Relaxed crystal structures

V2O5 (C2), relaxed in HSE06:
{"group": "C2", "cell": {"a": 7.426, "b": 7.454, "c": 8.952, "beta": 91.09}, "sites": [["V", "2a", 0, 0, 0], ["V", "2b", 0, 0.0292, 0.5], ["V", "4c", 0.2053, 0.3119, 0.2489], ["O", "4c", 0.0582, 0.4584, 0.2488], ["O", "4c", 0.1087, 0.1301, 0.125], ["O", "4c", 0.1152, 0.8994, 0.6243], ["O", "4c", 0.1454, 0.1604, 0.4077], ["O", "4c", 0.1506, 0.8682, 0.9101]]}
